Relaxed crystal structures

BaCuSF (P4/nmm), relaxed in r2SCAN+rVV10:
{"group": "P4/nmm", "origin": 2, "cell": {"a": 4.07, "c": 9.013}, "sites": [["Ba", "2c", 0.25, 0.25, 0.3205], ["Cu", "2a", 0.75, 0.25, 0], ["S", "2c", 0.25, 0.25, 0.8558], ["F", "2b", 0.75, 0.25, 0.5]]}

Ba2Cu2Cd2S5 (C2/m), relaxed in r2SCAN+rVV10:
{"group": "C2/m", "cell": {"a": 14.58, "b": 4.09, "c": 9.116, "beta": 113.58}, "sites": [["Ba", "4i", 0.33, 0, 0.803], ["Cu", "4i", 0.3782, 0, 0.4516], ["Cd", "4i", 0.0511, 0, 0.7563], ["S", "2a", 0, 0, 0], ["S", "4i", 0.129, 0, 0.4435], ["S", "4i", 0.3352, 0, 0.1804]]}

BaCuBr3 (P21/c), relaxed in r2SCAN+rVV10:
{"group": "P2_1/c", "cell": {"a": 6.65, "b": 9.135, "c": 11.766, "beta": 124.46}, "sites": [["Ba", "4e", 0.1816, 0.1139, 0.2572], ["Cu", "4e", 0.0926, 0.6224, 0.0241], ["Br", "4e", 0.0922, 0.1642, 0.9512], ["Br", "4e", 0.3279, 0.6919, 0.9361], ["Br", "4e", 0.3085, 0.0303, 0.7233]]}

BaCuBr3 (Pnma), relaxed in r2SCAN+rVV10:
{"group": "Pnma", "cell": {"a": 8.869, "b": 4.621, "c": 14.025}, "sites": [["Ba", "4c", 0.4231, 0.75, 0.1705], ["Cu", "4c", 0.1171, 0.25, 0.1216], ["Br", "4c", 0.2054, 0.25, 0.2918], ["Br", "4c", 0.3431, 0.25, 0.0204], ["Br", "4c", 0.0244, 0.75, 0.1072]]}
